Relaxed structures from a DFT study of these cases:
- interstitial H in TiN (Fm-3m)
- a neutral N vacancy in TiN (Fm-3m)
- H trapped at a vacancy of N in TiN (Fm-3m)
- a neutral Ti vacancy in TiN (Fm-3m)
- H trapped at a vacancy of Ti in TiN (Fm-3m)
- H migration by the interstitial mechanism in TiN (Fm-3m)

They can include metastable forms, forms that only their symmetry keeps from distorting, and reference structures, such as a clean host or a free molecule. Many lattices were held, and may come from another functional. Learned potentials proposed many of the starting structures, and made any amorphous part.

A supercell (1 H, 64 N and 64 Ti atoms), relaxed in r2SCAN:
129
Lattice="0 8.4819 8.4819 8.4819 0 8.4819 8.4819 8.4819 0" pbc="T T T"
N 2.045 2.045 2.045
Ti 4.221 2.14 2.14
Ti 2.141 4.221 2.14
N 4.31 4.31 2.053
N 6.368 6.368 2.12
N 8.476 8.477 2.119
H 3.173 3.175 3.175
Ti 2.138 2.139 4.222
Ti 4.22 4.22 4.22
N 6.354 4.241 4.241
Ti 8.489 4.244 4.244
N 4.241 6.354 4.241
Ti 6.363 6.363 4.242
N 8.481 6.362 4.242
Ti 10.598 6.356 4.245
N 6.361 8.481 4.242
Ti 8.481 8.482 4.239
N 10.603 8.488 4.241
Ti 6.356 10.599 4.245
N 8.487 10.604 4.241
N 4.311 2.054 4.311
N 2.052 4.311 4.311
N 6.367 2.119 6.368
N 4.241 4.241 6.354
Ti 6.362 4.242 6.363
N 8.481 4.241 6.362
Ti 10.6 4.245 6.356
N 2.119 6.368 6.368
Ti 4.242 6.362 6.363
N 6.362 6.362 6.362
Ti 8.479 6.364 6.365
N 10.602 6.361 6.361
Ti 12.725 6.362 6.362
N 4.241 8.481 6.362
Ti 6.363 8.479 6.365
N 8.482 8.482 6.362
Ti 10.602 8.479 6.363
N 12.724 8.477 6.367
Ti 4.244 10.599 6.355
N 6.361 10.603 6.361
Ti 8.479 10.602 6.363
N 10.603 10.603 6.354
Ti 12.726 10.597 6.376
N 8.477 12.724 6.367
Ti 10.597 12.727 6.376
N 8.476 2.119 8.477
N 6.361 4.241 8.482
Ti 8.481 4.239 8.482
N 10.603 4.241 8.488
N 4.241 6.362 8.482
Ti 6.364 6.364 8.479
N 8.482 6.362 8.482
Ti 10.601 6.363 8.48
N 12.724 6.366 8.477
N 2.118 8.476 8.477
Ti 4.239 8.482 8.482
N 6.361 8.482 8.482
Ti 8.481 8.482 8.482
N 10.602 8.483 8.484
Ti 12.724 8.483 8.482
N 14.843 8.482 8.483
Ti 16.961 8.479 8.48
N 4.24 10.604 8.488
Ti 6.363 10.602 8.48
N 8.483 10.603 8.483
Ti 10.6 10.6 8.485
N 12.721 10.604 8.484
Ti 14.84 10.6 8.484
N 6.366 12.724 8.477
Ti 8.482 12.723 8.482
N 10.604 12.721 8.485
Ti 12.726 12.725 8.49
N 8.482 14.843 8.483
Ti 10.6 14.84 8.484
Ti 6.354 4.245 10.6
N 8.488 4.241 10.604
Ti 4.244 6.355 10.6
N 6.361 6.361 10.603
Ti 8.479 6.362 10.602
N 10.603 6.354 10.604
Ti 12.726 6.376 10.598
N 4.24 8.488 10.604
Ti 6.362 8.479 10.602
N 8.483 8.483 10.603
Ti 10.601 8.484 10.601
N 12.721 8.484 10.604
Ti 14.839 8.484 10.601
N 6.353 10.603 10.604
Ti 8.485 10.6 10.601
N 10.605 10.605 10.605
Ti 12.728 10.597 10.597
N 14.841 10.604 10.604
Ti 16.949 10.601 10.601
Ti 6.375 12.727 10.597
N 8.484 12.721 10.604
Ti 10.597 12.728 10.597
N 12.718 12.719 10.606
Ti 8.484 14.84 10.601
N 10.604 14.841 10.604
Ti 10.601 16.949 10.601
Ti 6.362 6.362 12.726
N 8.477 6.366 12.725
Ti 10.596 6.376 12.727
N 6.366 8.477 12.725
Ti 8.482 8.483 12.724
N 10.604 8.484 12.721
Ti 12.726 8.49 12.726
Ti 6.376 10.597 12.727
N 8.484 10.604 12.721
Ti 10.596 10.597 12.729
N 12.719 10.605 12.719
N 10.605 12.719 12.719
Ti 12.725 12.725 12.726
N 14.839 12.722 12.722
Ti 16.952 12.727 12.727
N 12.721 14.84 12.722
Ti 12.727 16.953 12.727
N 8.482 8.482 14.843
Ti 10.601 8.484 14.84
Ti 8.484 10.601 14.84
N 10.604 10.604 14.842
N 12.721 12.722 14.84
Ti 14.843 12.725 14.844
N 14.843 14.843 14.844
Ti 16.961 14.847 14.848
Ti 14.847 16.96 14.848
Ti 10.6 10.6 16.949
Ti 12.727 12.727 16.953
Ti 14.848 14.847 16.961

A supercell (1 H, 64 N and 64 Ti atoms), relaxed in r2SCAN:
129
Lattice="0 8.4819 8.4819 8.4819 0 8.4819 8.4819 8.4819 0" pbc="T T T"
Ti 4.242 4.241 -0.001
N 2.091 2.149 2.091
N 4.246 4.248 2.117
Ti 6.37 4.258 2.12
Ti 4.246 6.355 2.121
N 6.359 6.364 2.119
Ti 8.465 6.352 2.122
Ti 6.367 8.476 2.123
N 8.474 8.475 2.119
H 2.698 1.549 2.698
Ti 4.225 0.016 4.226
N 4.228 2.129 4.227
Ti -0.001 4.241 4.241
N 2.117 4.249 4.247
Ti 4.239 4.229 4.239
N 6.364 4.242 4.242
Ti 2.121 6.355 4.245
N 4.242 6.363 4.242
Ti 6.36 6.362 4.248
N 8.48 6.358 4.242
N 6.359 8.481 4.241
Ti 8.492 8.484 4.238
N 10.592 8.494 4.23
Ti 6.365 10.601 4.246
N 8.471 10.605 4.246
Ti 6.363 2.119 4.252
Ti 10.602 6.359 4.252
Ti 10.554 10.65 4.404
Ti 4.253 2.119 6.363
N 6.361 2.121 6.361
Ti 8.476 2.119 6.366
N 4.242 4.242 6.364
Ti 6.362 4.248 6.362
N 8.483 4.24 6.362
Ti 10.604 4.244 6.364
Ti 2.12 4.258 6.37
N 2.119 6.364 6.359
Ti 4.249 6.362 6.36
N 6.362 6.361 6.362
Ti 8.475 6.36 6.361
N 10.601 6.36 6.362
Ti 2.123 8.476 6.367
N 4.241 8.481 6.359
Ti 6.359 8.472 6.358
N 8.479 8.48 6.363
Ti 10.601 8.47 6.363
N 12.72 8.485 6.357
Ti 4.247 10.601 6.365
N 6.36 10.603 6.36
Ti 8.467 10.602 6.37
N 10.6 10.606 6.404
N 8.478 12.726 6.366
Ti 8.481 0 8.48
Ti 6.366 2.119 8.476
N 8.486 2.117 8.485
N 6.362 4.24 8.482
Ti 8.487 4.235 8.487
N 10.606 4.238 8.484
Ti 2.122 6.352 8.465
N 4.243 6.358 8.48
Ti 6.361 6.36 8.476
N 8.482 6.359 8.482
Ti 10.604 6.359 8.479
N 12.723 6.365 8.479
N 2.119 8.476 8.474
Ti 4.239 8.484 8.492
N 6.364 8.48 8.479
Ti 8.49 8.484 8.49
N 10.604 8.478 8.484
Ti 12.715 8.489 8.487
N 14.839 8.481 8.479
N 4.247 10.606 8.471
Ti 6.37 10.602 8.467
N 8.485 10.602 8.485
Ti 10.604 10.597 8.463
N 12.727 10.602 8.486
N 6.366 12.726 8.477
Ti 8.486 12.719 8.486
N 10.603 12.718 8.486
Ti 12.72 12.715 8.487
N 8.479 14.838 8.478
Ti 6.364 4.244 10.603
N 8.484 4.238 10.605
Ti 10.602 4.297 10.602
Ti 4.252 6.359 10.602
N 6.362 6.36 10.601
Ti 8.479 6.359 10.604
N 10.603 6.373 10.603
N 4.229 8.494 10.592
Ti 6.363 8.47 10.601
N 8.484 8.478 10.603
Ti 10.603 8.465 10.603
N 12.724 8.48 10.601
Ti 4.404 10.649 10.553
N 6.404 10.606 10.6
Ti 8.463 10.597 10.604
N 10.604 10.6 10.604
Ti 12.738 10.601 10.606
N 14.832 10.601 10.602
Ti 16.906 10.602 10.602
N 8.486 12.718 10.603
Ti 10.607 12.741 10.607
N 12.727 12.72 10.601
N 10.598 14.802 10.598
Ti 10.556 16.801 10.555
N 8.479 6.365 12.723
N 6.358 8.485 12.72
Ti 8.488 8.489 12.715
N 10.601 8.48 12.724
Ti 12.713 8.492 12.713
N 8.486 10.602 12.727
Ti 10.606 10.601 12.738
N 12.725 10.602 12.725
Ti 8.488 12.715 12.72
N 10.601 12.72 12.726
Ti 12.716 12.716 12.716
N 14.841 12.726 12.723
N 12.72 14.847 12.72
Ti 14.838 14.849 12.726
N 8.479 8.481 14.839
N 10.602 10.601 14.831
N 12.723 12.726 14.841
Ti 14.841 12.733 14.841
Ti 12.727 14.849 14.838
N 14.841 14.845 14.841
Ti 16.953 14.846 14.841
Ti 14.838 16.958 14.838
Ti 10.602 10.602 16.906
Ti 14.841 14.846 16.954

A supercell (1 H, 63 N and 64 Ti atoms), relaxed in r2SCAN:
128
Lattice="0 8.4819 8.4819 8.4819 0 8.4819 8.4819 8.4819 0" pbc="T T T"
Ti 6.361 6.361 -0.001
H 2.118 2.119 2.121
N 4.233 4.234 2.123
Ti 6.346 4.24 2.117
Ti 4.24 6.347 2.117
N 6.361 6.361 2.121
Ti 8.482 6.376 2.124
Ti 6.375 8.482 2.124
N 8.489 8.489 2.119
N 4.233 2.122 4.234
Ti 6.346 2.117 4.241
N 2.121 4.234 4.234
Ti 4.243 4.243 4.244
N 6.361 4.239 4.24
Ti 8.482 4.241 4.241
Ti 2.117 6.346 4.241
N 4.239 6.362 4.24
Ti 6.361 6.361 4.243
N 8.48 6.36 4.242
Ti 10.602 6.372 4.24
Ti 4.241 8.482 4.241
N 6.36 8.48 4.242
Ti 8.478 8.478 4.245
N 10.602 8.487 4.236
Ti 6.372 10.602 4.24
N 8.487 10.602 4.236
Ti 10.603 10.603 4.301
Ti 4.24 2.117 6.347
Ti 2.117 4.24 6.347
N 6.361 2.12 6.362
Ti 8.482 2.124 6.377
N 4.239 4.239 6.362
Ti 6.361 4.242 6.362
N 8.48 4.241 6.361
Ti 10.602 4.239 6.373
N 2.12 6.361 6.362
Ti 4.242 6.361 6.362
N 6.361 6.361 6.362
Ti 8.481 6.36 6.361
N 10.602 6.361 6.362
Ti 12.723 6.362 6.363
Ti 2.123 8.482 6.376
N 4.241 8.48 6.361
Ti 6.36 8.481 6.36
N 8.482 8.482 6.361
Ti 10.602 8.483 6.351
N 12.724 8.481 6.362
Ti 14.843 8.481 6.362
Ti 4.239 10.602 6.373
N 6.361 10.602 6.362
Ti 8.483 10.602 6.351
N 10.602 10.602 6.37
Ti 6.362 12.723 6.363
N 8.481 12.724 6.363
Ti 8.48 14.843 6.362
Ti 6.376 2.124 8.482
N 8.488 2.119 8.489
Ti 4.241 4.241 8.483
N 6.36 4.241 8.481
Ti 8.478 4.244 8.479
N 10.602 4.235 8.487
Ti 2.123 6.376 8.482
N 4.241 6.36 8.481
Ti 6.36 6.36 8.481
N 8.482 6.36 8.483
Ti 10.602 6.35 8.484
N 12.724 6.362 8.482
N 2.119 8.489 8.489
Ti 4.244 8.478 8.479
N 6.36 8.482 8.483
Ti 8.482 8.483 8.484
N 10.604 8.477 8.477
Ti 12.722 8.481 8.482
N 14.842 8.483 8.483
Ti 16.961 8.479 8.48
N 4.235 10.602 8.487
Ti 6.35 10.602 8.484
N 8.476 10.604 8.477
Ti 10.599 10.599 8.49
N 12.727 10.602 8.477
N 6.362 12.724 8.482
Ti 8.481 12.722 8.482
N 10.602 12.727 8.477
N 8.483 14.843 8.483
Ti 6.372 4.239 10.603
N 8.486 4.236 10.603
Ti 10.603 4.3 10.604
Ti 4.239 6.372 10.603
N 6.361 6.361 10.603
Ti 8.483 6.35 10.603
N 10.602 6.37 10.603
N 4.236 8.487 10.603
Ti 6.35 8.483 10.603
N 8.476 8.477 10.605
Ti 10.598 8.49 10.599
N 12.727 8.477 10.603
Ti 4.299 10.603 10.604
N 6.369 10.602 10.603
Ti 8.489 10.599 10.599
N 10.602 10.602 10.603
Ti 12.714 10.605 10.606
N 14.834 10.602 10.602
Ti 16.905 10.601 10.602
N 8.477 12.727 10.603
Ti 10.605 12.714 10.606
N 12.727 12.727 10.6
N 10.602 14.834 10.602
Ti 10.601 16.904 10.602
Ti 6.362 6.362 12.724
N 8.481 6.362 12.725
N 6.362 8.481 12.725
Ti 8.481 8.481 12.722
N 10.602 8.477 12.728
N 8.477 10.602 12.728
Ti 10.605 10.606 12.716
N 12.727 10.6 12.728
N 10.6 12.727 12.728
Ti 12.721 12.721 12.722
N 14.844 12.722 12.722
Ti 16.96 12.726 12.727
N 12.722 14.844 12.722
Ti 12.726 16.96 12.727
N 8.482 8.483 14.843
N 10.602 10.602 14.835
N 12.722 12.722 14.845
N 14.843 14.843 14.844
Ti 10.601 10.6 16.905
Ti 12.726 12.726 16.961

A supercell (1 H, 64 N and 63 Ti atoms), relaxed in r2SCAN:
128
Lattice="0 8.4819 8.4819 8.4819 0 8.4819 8.4819 8.4819 0" pbc="T T T"
N 2.114 2.117 2.117
Ti 2.115 4.236 2.121
N 4.24 4.238 2.118
Ti 6.366 4.239 2.128
N 6.361 6.359 2.121
Ti 8.481 6.41 2.072
Ti 10.542 8.482 2.067
Ti 6.394 8.48 2.182
N 8.472 8.482 2.179
Ti 2.115 2.121 4.236
N 4.24 2.118 4.238
Ti 6.366 2.128 4.239
Ti 0.006 4.24 4.24
N 2.118 4.241 4.241
Ti 4.232 4.238 4.239
N 6.363 4.241 4.241
Ti 2.116 6.36 4.243
N 4.24 6.362 4.243
Ti 6.365 6.354 4.24
N 8.482 6.363 4.236
Ti 10.596 6.359 4.24
N 10.599 8.481 4.23
Ti 12.718 8.482 4.239
Ti 6.364 10.608 4.245
N 8.482 10.601 4.235
N 6.365 8.481 4.253
Ti 8.485 8.482 4.285
Ti 6.363 8.481 6.339
N 6.361 2.121 6.359
Ti 8.481 2.072 6.41
Ti 2.116 4.243 6.36
N 4.24 4.243 6.362
Ti 6.365 4.24 6.354
N 8.482 4.236 6.363
Ti 10.597 4.239 6.359
N 2.113 6.363 6.363
Ti 4.237 6.374 6.374
N 6.362 6.362 6.362
Ti 8.485 6.369 6.369
N 10.608 6.359 6.359
Ti 12.728 6.369 6.369
N 4.23 8.482 6.367
N 8.49 8.481 6.379
Ti 10.614 8.48 6.358
N 12.739 8.481 6.365
Ti 4.236 10.586 6.374
N 6.36 10.602 6.362
Ti 8.486 10.592 6.37
N 10.607 10.604 6.358
Ti 12.726 10.596 6.369
Ti 6.367 12.72 6.353
N 8.482 12.727 6.362
Ti 8.48 14.894 6.412
Ti 10.542 2.067 8.482
Ti 6.394 2.183 8.48
N 8.473 2.179 8.482
N 10.6 4.23 8.481
Ti 12.718 4.239 8.482
N 6.365 4.252 8.481
Ti 8.485 4.285 8.482
Ti 6.363 6.339 8.481
N 4.23 6.366 8.482
N 8.49 6.379 8.481
Ti 10.614 6.359 8.481
N 12.739 6.365 8.481
N 2.185 8.483 8.482
Ti 4.289 8.481 8.482
N 6.382 8.48 8.48
Ti 8.488 8.483 8.483
N 10.615 8.481 8.482
Ti 12.686 8.48 8.481
N 14.885 8.482 8.482
H 15.918 8.48 8.48
N 4.23 10.597 8.481
Ti 6.364 10.624 8.48
N 8.491 10.584 8.481
Ti 10.616 10.605 8.483
N 12.738 10.598 8.481
N 6.364 12.711 8.481
Ti 8.484 12.678 8.482
N 10.599 12.732 8.481
Ti 12.718 12.723 8.48
Ti 6.396 14.778 8.484
N 8.471 14.784 8.481
Ti 10.543 14.895 8.481
Ti 6.364 4.246 10.608
N 8.482 4.235 10.601
Ti 4.236 6.373 10.586
N 6.36 6.362 10.602
Ti 8.486 6.37 10.592
N 10.607 6.358 10.604
Ti 12.726 6.369 10.596
N 4.23 8.481 10.597
Ti 6.364 8.48 10.624
N 8.491 8.481 10.584
Ti 10.616 8.482 10.605
N 12.738 8.481 10.597
Ti 4.234 10.587 10.587
N 6.359 10.601 10.601
Ti 8.485 10.593 10.593
N 10.607 10.604 10.604
Ti 12.729 10.595 10.595
N 14.844 10.603 10.603
Ti 16.961 10.552 10.552
N 8.482 12.727 10.6
Ti 10.599 12.725 10.604
N 12.721 12.725 10.6
N 10.597 14.845 10.6
Ti 6.367 6.353 12.72
N 8.482 6.362 12.727
N 6.364 8.481 12.711
Ti 8.484 8.482 12.678
N 10.599 8.481 12.732
Ti 12.718 8.481 12.724
N 8.482 10.6 12.727
Ti 10.599 10.604 12.725
N 12.721 10.6 12.725
Ti 8.488 12.721 12.721
N 10.6 12.722 12.722
Ti 12.717 12.724 12.724
N 14.845 12.722 12.722
N 12.722 14.844 12.719
Ti 6.396 8.483 14.779
N 8.472 8.48 14.785
N 10.597 10.6 14.845
N 12.722 12.719 14.845
N 14.844 14.842 14.843
Ti 10.543 8.48 14.895
